Relaxed structures from a DFT study of W on Al's site in InAl7N8 (Cm)

They can include metastable forms and reference structures, such as a clean host or a free molecule. Learned potentials proposed many of the starting structures, and made any amorphous part.

A periodic cell (Al55In8N64W, charge -1, atomic moments summing to 3.1 μB), relaxed in r2SCAN:
128
Lattice="-10.1702 -6.3149 -0.003 10.1702 -6.3149 0.003 0.0301 -6.3149 10.9582" pbc="T T T"
N -2.951 -9.476 0.002
In 5.051 -9.49 0.001
Al -0.129 -9.407 0.008
Al -5.088 -6.362 0.011
In -10.14 -6.325 0.005
N -3.147 -6.33 0.009
In 0.026 -6.318 0.004
N 2.134 -6.281 0.016
Al 5.069 -6.311 0.033
N 7.022 -6.311 0.026
N -2.983 -3.156 0.002
Al -0.025 -3.163 0.042
N 1.926 -3.187 0.029
W 2.531 -10.836 0.78
Al -2.523 -11.055 0.955
N -0.635 -10.924 1.011
N -0.712 -7.97 1.037
Al -7.611 -7.946 0.973
Al -2.564 -7.883 0.965
Al 2.553 -7.873 0.985
Al 7.624 -7.902 0.956
N -5.729 -7.815 1.017
N 4.447 -7.759 1.012
N -5.604 -4.93 1.03
N 4.435 -4.851 1.023
Al -2.558 -4.739 0.951
Al 2.554 -4.735 0.961
N -0.672 -4.628 1.016
N -0.669 -1.696 1.02
N -3.174 -11.071 2.761
Al -0.01 -11.032 2.781
N -8.263 -7.929 2.775
Al -5.099 -7.879 2.762
N -3.191 -7.873 2.775
Al -0.02 -7.903 2.761
N 1.884 -7.878 2.786
Al 5.076 -7.883 2.754
N 6.99 -7.878 2.768
Al 10.16 -7.915 2.762
Al -5.083 -4.767 2.778
N -3.165 -4.759 2.778
Al 5.08 -4.758 2.76
Al -0.016 -4.72 2.757
N 1.906 -4.717 2.769
N 1.85 -11.062 2.921
N -0.729 -9.462 3.526
N -5.798 -6.328 3.533
N 4.374 -6.317 3.525
N -0.708 -3.159 3.531
Al 2.596 -9.482 3.609
Al -2.495 -12.637 3.653
N -0.59 -12.641 3.666
Al 2.482 -12.639 3.671
Al -7.579 -9.479 3.659
N -5.656 -9.481 3.669
Al -2.605 -9.469 3.656
N 4.53 -9.474 3.668
Al 7.574 -9.475 3.656
Al -2.491 -6.314 3.661
N -0.578 -6.31 3.676
Al 2.481 -6.31 3.664
In -5.064 -12.628 5.476
N -2.955 -12.626 5.484
Al 0 -12.631 5.512
N 1.946 -12.642 5.526
In -10.145 -9.473 5.48
N -8.034 -9.474 5.483
Al -5.092 -9.474 5.52
N -3.143 -9.473 5.508
In 0.048 -9.471 5.465
N 2.151 -9.458 5.482
Al 5.069 -9.471 5.512
N 7.026 -9.472 5.509
In -5.065 -6.317 5.478
N -2.954 -6.319 5.49
Al -0.006 -6.313 5.519
N 1.945 -6.311 5.511
Al -2.522 -14.206 6.43
Al 2.568 -14.21 6.437
Al -2.513 -11.051 6.433
Al 7.643 -11.053 6.434
Al -7.61 -11.049 6.43
Al 2.56 -11.044 6.428
Al -2.514 -7.894 6.436
Al 2.565 -7.894 6.437
N -0.648 -14.093 6.49
N -0.636 -11.159 6.488
N -5.729 -10.94 6.494
N 4.442 -10.938 6.492
N -5.722 -8.007 6.489
N 4.445 -8.004 6.491
N -0.637 -7.784 6.493
N -0.655 -4.85 6.492
N -3.167 -14.224 8.232
Al 0.023 -14.189 8.228
N 1.934 -14.188 8.218
N -8.266 -11.065 8.209
Al 0.015 -11.066 8.234
N 1.927 -11.066 8.242
Al 10.171 -11.064 8.236
Al -5.067 -11.029 8.236
N -3.148 -11.033 8.239
Al 5.084 -11.034 8.232
N 6.998 -11.037 8.24
Al -5.066 -7.901 8.227
N -3.151 -7.905 8.241
Al 0.021 -7.869 8.237
N 1.932 -7.867 8.236
Al 5.091 -7.911 8.228
N -0.68 -12.63 9.003
N -5.753 -9.455 8.972
N 4.394 -9.471 9.001
N -0.689 -6.31 9.01
Al -2.495 -15.785 9.112
N -0.6 -15.78 9.11
Al 2.514 -15.804 9.134
Al -7.544 -12.599 9.143
N -5.62 -12.636 9.123
Al -2.569 -12.634 9.127
Al 2.605 -12.638 9.139
N 4.534 -12.626 9.141
Al 7.597 -12.626 9.134
Al -2.476 -9.47 9.138
N -0.552 -9.468 9.145
Al 2.499 -9.464 9.133
N 1.769 -15.493 10.853
N -8.013 -12.788 10.934
In 5.131 -9.492 10.951

A periodic cell (Al55In8N64W, atomic moments summing to 2.4 μB), relaxed in r2SCAN:
128
Lattice="-10.1702 -6.3149 -0.003 10.1702 -6.3149 0.003 0.0301 -6.3149 10.9582" pbc="T T T"
N -2.95 -9.479 0.006
In 5.102 -9.453 0.002
Al -0.094 -9.442 0.006
Al -5.084 -6.369 -0.002
N -3.146 -6.325 0.017
In 0.025 -6.317 0.004
N 2.132 -6.316 0.021
Al 5.07 -6.309 0.037
N 7.024 -6.312 0.03
N -2.962 -3.157 0.008
Al -0.016 -3.16 0.039
N 1.933 -3.175 0.027
Al -7.609 -7.918 0.946
Al -2.522 -11.056 0.957
N -0.624 -10.933 1.021
N -0.678 -7.994 1.024
Al -2.545 -7.892 0.962
Al 2.56 -7.909 0.992
Al 7.643 -7.892 0.96
N -5.73 -7.802 1.012
N 4.446 -7.765 1.018
N -5.646 -4.904 0.993
N 4.434 -4.851 1.022
Al -2.536 -4.741 0.954
Al 2.553 -4.744 0.96
N -0.659 -4.625 1.015
N -0.65 -1.687 1.013
W 2.548 -10.864 1.075
N -3.17 -11.069 2.764
Al 5.097 -11.06 2.778
Al -0.076 -11.042 2.803
N -8.261 -7.917 2.762
Al -5.097 -7.874 2.757
N -3.187 -7.871 2.769
Al -0.022 -7.901 2.765
N 1.879 -7.873 2.789
Al 5.085 -7.874 2.761
N 6.997 -7.877 2.767
N -3.169 -4.757 2.768
Al 5.081 -4.754 2.761
Al -0.009 -4.718 2.758
N 1.908 -4.712 2.767
Al -0.011 -1.599 2.757
N 1.817 -11.06 2.954
N -0.732 -9.459 3.535
N -5.809 -6.309 3.519
N 4.377 -6.313 3.528
N -0.707 -3.158 3.525
Al 2.613 -9.446 3.626
Al 2.476 -12.671 3.706
Al -2.504 -12.639 3.662
N -0.595 -12.648 3.678
Al -7.577 -9.477 3.652
N -5.654 -9.471 3.667
Al -2.611 -9.464 3.662
N 4.542 -9.467 3.68
Al 7.576 -9.473 3.658
Al -2.492 -6.314 3.659
N -0.58 -6.307 3.672
Al 2.483 -6.301 3.661
In -5.067 -12.626 5.48
N -2.958 -12.627 5.49
Al -0.016 -12.631 5.525
N 1.936 -12.64 5.533
In -10.15 -9.473 5.476
N -8.038 -9.471 5.482
Al -5.097 -9.472 5.52
N -3.15 -9.471 5.51
In 0.043 -9.468 5.475
N 2.149 -9.46 5.481
Al 5.084 -9.472 5.524
N 7.036 -9.474 5.513
In -5.065 -6.317 5.477
N -2.957 -6.318 5.488
Al -0.007 -6.315 5.517
N 1.946 -6.31 5.51
Al -2.524 -14.207 6.434
Al 2.561 -14.21 6.437
Al 7.649 -11.056 6.438
Al -7.608 -11.05 6.428
Al -2.52 -11.048 6.435
Al 2.563 -11.041 6.433
Al -2.52 -7.895 6.437
Al 2.569 -7.896 6.43
N -0.65 -14.097 6.493
N -0.641 -11.157 6.494
N -5.731 -10.935 6.497
N 4.443 -10.94 6.494
N -5.731 -8.006 6.497
N 4.447 -8.006 6.493
N -0.644 -7.781 6.494
N -0.645 -4.851 6.493
N -3.162 -14.227 8.24
Al 0.003 -14.185 8.23
N 1.917 -14.176 8.225
Al 5.094 -14.226 8.241
N -8.249 -11.072 8.231
Al 0.013 -11.066 8.237
N 1.927 -11.07 8.244
Al -5.071 -11.033 8.235
N -3.156 -11.032 8.244
Al 5.089 -11.039 8.235
N 7.003 -11.04 8.244
N -3.161 -7.913 8.247
Al 0.014 -7.875 8.234
N 1.927 -7.886 8.227
Al 5.097 -7.918 8.228
Al 0.003 -4.756 8.233
N -0.686 -12.627 9.006
N -5.785 -9.476 9.007
N 4.398 -9.474 9.003
N -0.688 -6.314 9.008
Al -2.489 -15.79 9.12
N -0.581 -15.785 9.119
Al 2.491 -15.771 9.076
Al -7.55 -12.646 9.104
N -5.629 -12.638 9.122
Al -2.572 -12.632 9.128
Al 2.607 -12.63 9.144
N 4.532 -12.632 9.146
Al 7.595 -12.631 9.137
Al -2.469 -9.473 9.134
N -0.551 -9.47 9.145
Al 2.505 -9.474 9.132
N 1.861 -15.66 10.87
N -7.984 -12.7 10.914
In -10.093 -12.632 10.951
In 5.133 -9.49 10.953

A periodic cell (Al55In8N64W, charge +2, atomic moments summing to 0.9 μB), relaxed in r2SCAN:
128
Lattice="-10.1702 -6.3149 -0.003 10.1702 -6.3149 0.003 0.0301 -6.3149 10.9582" pbc="T T T"
N -2.939 -9.475 0.008
Al -0.122 -9.443 0.013
N 1.88 -9.433 0.015
Al -5.082 -6.362 0.005
N -3.168 -6.312 0.028
N 2.122 -6.31 0.005
Al 5.079 -6.312 0.038
N 7.04 -6.32 0.032
N -2.966 -3.17 0.012
Al -0.022 -3.175 0.033
N 1.93 -3.168 0.024
Al -2.533 -11.053 0.962
W 2.436 -11.071 0.957
N -0.605 -10.943 1.017
Al -7.617 -7.969 0.977
N -0.665 -7.99 1.023
Al -2.542 -7.888 0.966
Al 7.633 -7.908 0.969
N -5.752 -7.783 1.009
Al 2.572 -7.832 0.982
N 4.438 -7.792 1.017
N -5.798 -4.872 1.026
N 4.438 -4.851 1.018
Al -2.525 -4.741 0.961
Al 2.559 -4.741 0.957
N -0.655 -4.63 1.018
N -0.651 -1.711 1.023
N -3.158 -11.07 2.763
Al 5.089 -11.074 2.817
Al -0.076 -11.036 2.796
N 1.904 -10.998 2.828
N -8.263 -7.909 2.763
Al -5.093 -7.882 2.761
N -3.184 -7.872 2.763
Al -0.009 -7.905 2.763
N 1.915 -7.903 2.767
Al 5.094 -7.868 2.763
N 7 -7.88 2.768
N -3.19 -4.756 2.757
Al 5.089 -4.755 2.76
Al -0.004 -4.721 2.761
N 1.914 -4.716 2.76
Al -0.012 -1.607 2.768
N -0.715 -9.463 3.53
N -5.804 -6.318 3.528
N 4.382 -6.314 3.524
N -0.709 -3.163 3.524
Al 2.497 -12.68 3.709
Al -2.5 -12.637 3.664
N -0.571 -12.636 3.669
Al -7.573 -9.485 3.662
N -5.655 -9.475 3.661
Al -2.609 -9.465 3.662
N 4.523 -9.467 3.669
Al 7.576 -9.475 3.661
Al 2.626 -9.399 3.712
Al -2.49 -6.317 3.657
N -0.57 -6.316 3.664
Al 2.495 -6.298 3.664
In -5.059 -12.63 5.478
N -2.95 -12.631 5.489
Al -0.018 -12.632 5.528
N 1.936 -12.627 5.518
N -8.039 -9.465 5.484
Al -5.091 -9.472 5.516
N -3.142 -9.473 5.509
In 0.016 -9.47 5.486
N 2.129 -9.471 5.501
Al 5.091 -9.474 5.532
N 7.032 -9.475 5.509
In -5.057 -6.319 5.489
N -2.951 -6.315 5.483
Al -0.008 -6.314 5.515
N 1.948 -6.316 5.509
In 0.02 -3.16 5.476
Al -2.521 -14.209 6.434
Al 2.563 -14.208 6.439
Al -2.522 -11.052 6.436
Al 7.651 -11.054 6.435
Al -7.606 -11.045 6.416
Al 2.569 -11.048 6.447
Al -2.523 -7.893 6.433
Al 2.566 -7.894 6.436
N -0.644 -14.099 6.492
N -0.643 -11.163 6.497
N -5.731 -10.938 6.492
N 4.444 -10.94 6.498
N -5.732 -8.009 6.496
N 4.442 -8.006 6.495
N -0.646 -7.779 6.491
N -0.643 -4.849 6.489
N -3.163 -14.224 8.244
Al -0.001 -14.185 8.23
N 1.917 -14.183 8.245
N -8.249 -11.065 8.237
Al 0.008 -11.069 8.237
N 1.924 -11.07 8.248
Al -5.07 -11.031 8.226
N -3.164 -11.034 8.246
Al 5.094 -11.038 8.239
N 7.008 -11.036 8.244
Al -5.075 -7.909 8.232
N -3.163 -7.919 8.244
Al 0.006 -7.885 8.224
N 1.923 -7.884 8.241
Al 5.1 -7.922 8.231
Al 0.002 -4.752 8.222
Al -7.543 -12.639 9.039
N -0.693 -12.63 9.004
N -5.785 -9.477 9.008
N 4.401 -9.474 9.009
N -0.691 -6.316 8.982
Al -2.486 -15.789 9.118
N -0.563 -15.788 9.13
Al 2.509 -15.773 9.071
N -5.642 -12.63 9.141
Al -2.577 -12.628 9.126
Al 2.618 -12.625 9.132
Al 7.579 -12.634 9.122
Al -2.47 -9.477 9.129
N -0.552 -9.471 9.147
Al 2.513 -9.481 9.129
N 4.538 -12.635 9.153
N -8.02 -12.667 10.918
In -5.03 -9.461 10.939
In -0.049 -6.351 10.934
In -5.028 -15.799 10.954
In 0.039 -12.624 10.953

A periodic cell (Al27In4N32W, charge +3), relaxed in HSE06:
64
Lattice="-5.0701 6.3149 5.4776 5.0701 6.3149 -5.4776 -5.1002 6.3149 -5.4806" pbc="T T T"
Al -0.038 11.037 -8.202
Al -2.604 9.477 -7.396
N -0.732 9.467 -7.429
Al -2.52 12.622 -7.299
N -0.592 12.628 -7.29
Al -2.621 15.794 -7.298
N -3 6.34 -5.452
In 0.057 9.543 -5.53
N 2.129 9.463 -5.463
In -5.087 12.635 -5.477
N -2.986 12.63 -5.478
N -3.171 15.791 -5.453
N 1.919 6.319 -5.448
N -3.152 9.451 -5.444
Al -0.038 12.645 -5.434
Al -5.118 15.776 -5.425
N -0.748 7.812 -4.47
W -2.596 7.897 -4.521
Al 2.538 7.89 -4.511
N -5.722 7.99 -4.47
N -5.75 10.95 -4.469
Al -2.519 11.136 -4.481
N -0.659 11.149 -4.466
Al -2.549 14.208 -4.526
N -5.758 14.311 -4.467
N -5.756 17.247 -4.461
N -3.19 4.709 -2.705
Al -0.02 4.761 -2.724
N 1.892 4.757 -2.71
Al -5.203 7.903 -2.698
N -3.179 7.903 -2.731
N 1.896 7.878 -2.715
Al -5.106 11.025 -2.727
N -3.188 11.035 -2.712
Al -0.006 11.071 -2.724
Al -5.099 14.226 -2.734
N -3.191 14.226 -2.719
Al 0.01 7.888 -2.638
N -0.723 6.325 -1.959
N -5.8 9.474 -1.951
N -0.718 12.629 -1.974
Al -7.571 12.628 -1.914
Al -2.5 3.134 -1.835
N -0.578 3.163 -1.82
Al -2.587 6.233 -1.765
N -0.58 9.48 -1.81
Al -2.471 9.559 -1.765
N -5.674 12.63 -1.81
Al -2.614 12.648 -1.838
Al -0.143 3.171 0.02
N -3.158 6.311 0.035
In -5.082 9.469 0.003
N -2.979 9.473 0.015
Al -5.063 12.569 -0.012
In -0.105 12.596 -0.026
Al -2.531 7.893 0.945
Al -2.529 4.741 0.968
N -5.743 7.791 1.011
Al -7.609 10.971 0.996
Al -2.544 11.043 0.967
N -5.751 11.18 1.005
Al -5.092 7.88 2.745
N -3.168 4.755 2.773
N -3.174 7.875 2.764

A periodic cell (Al27In4N32W, charge +2, net moment 1 μB), relaxed in HSE06:
64
Lattice="-5.0701 6.3149 5.4776 5.0701 6.3149 -5.4776 -5.1002 6.3149 -5.4806" pbc="T T T"
Al -0.037 11.036 -8.195
Al -2.616 9.486 -7.359
N -0.736 9.47 -7.425
Al -2.523 12.627 -7.299
N -0.598 12.627 -7.29
Al -2.628 15.792 -7.302
N -3.204 9.5 -5.451
In 0.033 9.495 -5.504
N 2.126 9.464 -5.467
In -5.089 12.635 -5.474
N -2.987 12.638 -5.475
N -3.173 15.782 -5.453
N 1.925 6.321 -5.448
Al -0.041 12.633 -5.434
Al -5.118 15.777 -5.43
N -0.714 7.778 -4.466
W -2.635 7.878 -4.53
Al 2.554 7.892 -4.516
N -5.694 7.992 -4.47
N -5.762 10.954 -4.466
Al -2.531 11.112 -4.503
N -0.663 11.142 -4.469
Al -2.548 14.208 -4.525
N -5.759 14.314 -4.465
N -5.752 17.252 -4.46
N -3.19 4.726 -2.713
Al -0.024 4.76 -2.724
N 1.891 4.762 -2.71
Al -5.168 7.908 -2.686
N -3.189 7.943 -2.678
Al -0.004 7.873 -2.672
N 1.898 7.878 -2.72
Al -5.103 11.027 -2.728
N -3.183 11.036 -2.712
Al -0.011 11.067 -2.727
Al -5.1 14.229 -2.73
N -3.19 14.232 -2.718
N -5.808 9.477 -1.951
N -0.718 12.629 -1.97
N -0.726 6.319 -1.95
Al -7.565 12.621 -1.907
Al -2.505 3.149 -1.835
N -0.588 3.161 -1.826
Al -2.598 6.271 -1.772
Al -2.475 9.537 -1.771
N -0.574 9.476 -1.811
N -5.662 12.63 -1.816
Al -2.615 12.645 -1.837
Al -0.107 3.186 0.015
N -3.162 6.316 0.039
In -5.077 9.465 -0.002
N -2.974 9.481 0.024
N -8.042 12.607 -0.023
Al -5.073 12.586 0.007
In -0.065 12.592 -0.028
Al -2.538 4.739 0.96
N -5.741 7.786 1.011
Al -2.534 7.898 0.952
Al -7.608 10.981 0.977
Al -2.54 11.049 0.969
N -5.744 11.164 1.005
Al -5.091 7.88 2.748
N -3.172 4.752 2.763
N -3.171 7.879 2.771

A periodic cell (Al27In4N32W, charge +1, net moment 2 μB), relaxed in HSE06:
64
Lattice="-5.0701 6.3149 5.4776 5.0701 6.3149 -5.4776 -5.1002 6.3149 -5.4806" pbc="T T T"
Al -0.034 11.035 -8.197
Al -2.614 9.498 -7.359
N -0.73 9.471 -7.427
Al -2.527 12.63 -7.3
N -0.609 12.62 -7.284
Al -2.634 15.789 -7.301
N 1.93 6.319 -5.452
In 0.011 9.462 -5.485
N 2.122 9.464 -5.47
N -3.223 9.582 -5.503
In -5.089 12.638 -5.479
N -2.987 12.652 -5.473
Al -0.037 12.627 -5.434
Al -5.117 15.779 -5.43
N -3.171 15.779 -5.45
N -0.688 7.752 -4.479
W -2.719 7.946 -4.508
Al 2.563 7.889 -4.524
N -5.675 7.996 -4.473
N -5.766 10.957 -4.467
Al -2.53 11.115 -4.512
N -0.66 11.144 -4.473
Al -2.545 14.214 -4.522
N -5.758 14.314 -4.465
N -5.753 17.253 -4.46
N -3.187 4.726 -2.711
Al -0.022 4.759 -2.728
N 1.892 4.77 -2.72
Al -5.159 7.904 -2.677
Al -0.016 7.872 -2.715
N 1.903 7.876 -2.724
Al -5.102 11.025 -2.729
N -3.181 11.029 -2.714
Al -0.017 11.066 -2.728
Al -5.102 14.225 -2.727
N -3.19 14.228 -2.717
N -3.223 7.926 -2.587
N -0.721 6.316 -1.951
N -5.817 9.479 -1.95
N -0.721 12.628 -1.969
Al -7.565 12.612 -1.877
Al -2.511 3.152 -1.835
N -0.596 3.161 -1.833
Al -2.598 6.282 -1.773
Al -2.476 9.515 -1.769
N -0.571 9.471 -1.81
N -5.654 12.623 -1.827
Al -2.612 12.639 -1.831
Al -0.095 3.196 0.005
N -3.159 6.309 0.049
In -5.068 9.463 -0.007
N -2.967 9.482 0.034
N -8.032 12.556 -0.04
Al -5.093 12.6 0.017
In -0.005 12.588 -0.031
Al -2.541 4.733 0.963
N -5.736 7.784 1.009
Al -2.533 7.895 0.961
Al -7.599 11.003 0.964
N -5.73 11.148 1.006
Al -2.534 11.059 0.962
N -3.178 4.746 2.76
Al -5.091 7.877 2.751
N -3.17 7.878 2.776

A periodic cell (Al27In4N32W, net moment 3 μB), relaxed in HSE06:
64
Lattice="-5.0701 6.3149 5.4776 5.0701 6.3149 -5.4776 -5.1002 6.3149 -5.4806" pbc="T T T"
Al -0.041 11.032 -8.2
Al -2.64 9.487 -7.366
N -0.743 9.467 -7.43
Al -2.531 12.614 -7.286
N -0.622 12.608 -7.279
Al -2.637 15.792 -7.29
N -3.262 9.587 -5.564
N 1.932 6.314 -5.457
In 0.008 9.489 -5.486
N 2.112 9.465 -5.475
In -5.081 12.627 -5.48
N -2.982 12.625 -5.456
Al -0.044 12.63 -5.433
Al -5.116 15.788 -5.426
N -3.17 15.771 -5.439
N -0.575 7.736 -4.484
Al 2.541 7.886 -4.521
N -5.726 8.001 -4.467
N -5.775 10.951 -4.472
Al -2.544 11.03 -4.492
N -0.659 11.162 -4.465
Al -2.549 14.201 -4.523
N -5.755 14.311 -4.469
N -5.746 17.269 -4.466
W -2.544 8.08 -4.399
N -3.194 4.714 -2.714
Al -0.027 4.759 -2.738
N 1.887 4.77 -2.739
Al -5.175 7.896 -2.683
Al 0.006 7.883 -2.699
N 1.914 7.87 -2.702
Al -5.117 11.03 -2.73
N -3.214 11.064 -2.693
Al -0.017 11.069 -2.719
Al -5.108 14.222 -2.727
N -3.194 14.229 -2.716
N -3.274 7.884 -2.532
N -0.728 6.32 -1.956
N -0.718 12.633 -1.955
N -5.824 9.479 -1.949
Al -7.585 12.618 -1.851
Al -2.516 3.151 -1.84
N -0.607 3.161 -1.842
Al -2.619 6.271 -1.774
Al -2.482 9.495 -1.85
N -0.553 9.475 -1.795
N -5.668 12.626 -1.833
Al -2.608 12.641 -1.827
Al -0.091 3.181 0.004
In -5.049 9.461 -0.016
N -2.948 9.485 0.006
In -10.126 12.627 -0.015
N -8.026 12.567 -0.045
Al -5.082 12.58 0
N -3.163 6.301 0.053
Al -2.532 7.898 0.943
Al -7.61 11.033 0.944
Al -2.523 11.058 0.944
Al -2.546 4.729 0.964
N -5.738 7.79 1.004
N -5.731 11.141 0.997
Al -5.094 7.875 2.747
N -3.179 4.741 2.756
N -3.178 7.874 2.75

A periodic cell (Al27In4N32W, charge -1, net moment 4 μB), relaxed in HSE06:
64
Lattice="-5.0701 6.3149 5.4776 5.0701 6.3149 -5.4776 -5.1002 6.3149 -5.4806" pbc="T T T"
Al -0.031 11.039 -8.208
N -0.719 9.483 -7.456
Al -2.624 9.457 -7.317
Al -2.523 12.612 -7.295
N -0.614 12.613 -7.293
Al -2.634 15.792 -7.289
N -3.354 9.744 -5.581
N 1.944 6.298 -5.459
In -0.036 9.447 -5.482
N 2.096 9.465 -5.469
In -5.073 12.61 -5.468
N -2.975 12.656 -5.462
Al -0.036 12.627 -5.447
Al -5.125 15.778 -5.436
N -3.177 15.757 -5.439
W -2.563 8.091 -4.7
Al 2.519 7.883 -4.516
N -5.744 8.006 -4.47
Al -2.55 11.07 -4.499
N -0.655 11.164 -4.47
Al -2.546 14.207 -4.521
N -5.758 14.303 -4.469
N -5.746 17.259 -4.473
N -0.528 7.706 -4.447
N -5.817 10.966 -4.447
N -3.19 4.711 -2.707
Al -0.013 4.743 -2.729
N 1.9 4.759 -2.744
Al -5.114 7.906 -2.7
Al 0 7.855 -2.696
N 1.916 7.87 -2.693
Al -5.121 11.03 -2.726
N -3.209 11.05 -2.697
Al -0.017 11.062 -2.722
Al -5.11 14.222 -2.723
N -3.195 14.219 -2.713
N -3.247 7.882 -2.559
N -5.821 9.476 -1.953
N -0.721 12.626 -1.958
N -0.712 6.294 -1.935
Al -2.498 9.454 -1.863
N -0.63 3.15 -1.843
Al -2.533 3.151 -1.83
Al -2.609 6.304 -1.81
N -0.566 9.463 -1.81
Al -7.578 12.649 -1.815
N -5.658 12.623 -1.821
Al -2.61 12.628 -1.825
Al -0.135 3.21 0.012
N -3.165 6.298 0.04
In -5.04 9.451 -0.024
N -2.942 9.477 0.003
N -8.049 12.48 -0.023
In -10.144 12.623 -0.012
Al -5.076 12.58 0.023
Al -2.537 7.887 0.937
Al -2.52 11.044 0.949
Al -2.579 4.736 0.971
N -5.74 7.785 1
Al -7.606 11.001 0.969
N -5.725 11.119 1.003
Al -5.102 7.872 2.744
N -3.194 7.872 2.731
N -3.184 4.749 2.773

A periodic cell (Al27In4N32W, charge -2, net moment 5 μB), relaxed in HSE06:
64
Lattice="-5.0701 6.3149 5.4776 5.0701 6.3149 -5.4776 -5.1002 6.3149 -5.4806" pbc="T T T"
Al -0.02 11.052 -8.214
N -0.708 9.492 -7.475
Al -2.615 9.471 -7.318
Al -2.515 12.614 -7.282
N -0.606 12.615 -7.28
Al -2.623 15.793 -7.279
N -3.348 9.846 -5.626
In -5.01 6.413 -5.453
In -0.092 9.445 -5.471
N 2.042 9.473 -5.473
In -5.057 12.588 -5.455
Al -0.02 12.633 -5.441
N -2.962 12.672 -5.448
N -3.166 15.748 -5.429
Al -5.112 15.799 -5.433
W -2.593 8.077 -4.747
Al 2.434 7.886 -4.502
Al -2.528 11.069 -4.501
N -0.639 11.186 -4.453
Al -2.532 14.211 -4.512
N -5.737 14.307 -4.475
N -5.714 17.301 -4.488
N -0.479 7.687 -4.427
N -5.883 8.023 -4.416
N -5.813 10.947 -4.443
N 1.917 4.771 -2.759
N -3.178 4.712 -2.705
Al 0.003 4.734 -2.711
Al -5.124 7.914 -2.711
Al -0.003 7.852 -2.681
N 1.901 7.87 -2.654
Al -5.111 11.027 -2.726
N -3.198 11.056 -2.697
Al -0.005 11.069 -2.705
Al -5.095 14.228 -2.726
N -3.181 14.22 -2.707
N -3.26 7.883 -2.538
N -0.707 6.286 -1.92
N -5.81 9.486 -1.929
Al -2.489 9.452 -1.881
N -0.699 12.629 -1.93
N -0.627 3.141 -1.826
Al -2.53 3.151 -1.81
Al -2.604 6.309 -1.811
N -0.559 9.467 -1.804
Al -7.564 12.643 -1.831
N -5.642 12.627 -1.835
Al -2.59 12.628 -1.813
N -7.992 12.408 -0.062
Al -0.077 3.156 0.044
N -3.149 6.301 0.043
In -5.01 9.449 -0.012
N -2.913 9.485 -0.002
Al -5.089 12.57 0.029
N -3.141 12.603 0.01
Al -2.515 7.892 0.931
Al -2.492 11.064 0.937
Al -2.575 4.719 0.963
N -5.724 7.789 1.012
Al -7.586 10.982 0.973
N -5.707 11.102 1.024
N -3.178 7.876 2.717
N -3.175 4.742 2.764
Al -5.087 7.873 2.763

A periodic cell (Al27In4N32W, charge -3), relaxed in HSE06:
64
Lattice="-5.0701 6.3149 5.4776 5.0701 6.3149 -5.4776 -5.1002 6.3149 -5.4806" pbc="T T T"
Al 0.004 11.079 -8.257
N -0.69 9.475 -7.55
Al -2.569 9.516 -7.383
N -0.569 12.618 -7.278
Al -2.478 12.654 -7.284
Al -2.589 15.771 -7.291
N -2.933 9.68 -5.563
In -0.187 9.52 -5.53
N 1.939 9.56 -5.544
In -5.041 12.55 -5.48
In -5.164 6.498 -5.358
N -2.941 12.67 -5.438
Al -5.084 15.814 -5.444
N -3.136 15.814 -5.423
Al -5.226 9.243 -5.301
W -3.096 7.936 -4.583
Al 2.007 7.856 -4.519
N -5.77 10.887 -4.492
Al -2.462 11.128 -4.507
Al -2.502 14.237 -4.512
N -5.692 14.293 -4.522
N -5.748 17.271 -4.508
N -0.107 7.79 -4.447
N -0.602 11.227 -4.422
Al -5.131 7.909 -2.919
Al -5.064 10.981 -2.778
Al -5.047 14.216 -2.774
N -3.155 4.738 -2.728
Al 0.013 4.712 -2.685
N 1.927 4.79 -2.735
N -3.147 11.012 -2.739
Al 0.016 11.091 -2.681
N -3.145 14.227 -2.72
Al -0.025 7.869 -2.637
N -3.144 7.932 -2.519
N 1.829 7.869 -2.498
N -5.779 9.466 -1.958
N -5.605 12.61 -1.964
N -0.713 6.272 -1.932
Al -7.508 12.618 -1.89
N -0.707 12.619 -1.911
N -0.581 3.134 -1.767
Al -2.505 3.167 -1.798
Al -2.589 6.309 -1.79
Al -2.454 9.493 -1.785
N -0.56 9.504 -1.793
Al -2.608 12.611 -1.803
N -3.274 12.493 -0.065
Al -5.054 6.34 0.036
In -5.005 9.434 -0.04
N -2.915 9.462 0.038
N -7.494 12.607 -0.045
Al -5.316 12.579 0.007
N -3.115 6.319 0.058
Al -2.552 4.685 0.937
Al -2.474 7.888 0.946
Al -2.533 11.085 0.921
N -5.693 7.791 1.037
Al -7.542 11.045 0.968
N -1.251 1.668 1.095
N -5.678 11.041 1.066
N -3.133 7.883 2.747
N -3.15 4.742 2.77
Al -5.065 7.868 2.817
